Relaxed point defects in ZrSiO4 (I41/amd)

Each is one defect in a periodic cell, named by the atoms that it adds and removes. Nearby atoms may have rearranged, and its site needn't be the most stable one. Unless it was free, the lattice is the bulk crystal's, which may come from another functional.

One interstitial H atom (HO16Si4Zr4, net moment 1 μB), relaxed in r2SCAN with the lattice free:
25
Lattice="0.0015 0.0112 -6.001 -6.6675 0.0476 0.0016 -0.048 6.7077 -0.0123" pbc="T T T"
O -2.087 4.97 -5.703
O -4.547 5.183 -5.634
Si -3.278 1.724 -5.233
Zr -6.653 5.076 -5.216
O -6.662 0.486 -4.802
O -6.595 2.943 -4.823
O -3.211 0.472 -4.191
O -3.314 2.941 -4.151
Zr -3.33 5.08 -3.777
Si -6.608 1.723 -3.738
O -1.235 4.941 -3.283
O -5.449 5.12 -3.319
O -5.393 1.694 -2.66
O -1.139 1.699 -2.645
Zr -3.256 1.618 -2.257
Si -6.665 5.077 -2.239
O -3.239 6.213 -1.85
O -3.683 3.807 -1.687
H -4.662 3.669 -1.597
O -6.475 3.843 -1.178
O -6.706 6.279 -1.151
Zr -6.624 1.679 -0.739
Si -3.338 5.13 -0.687
O -4.512 1.639 -0.295
O -2.063 1.743 -0.319
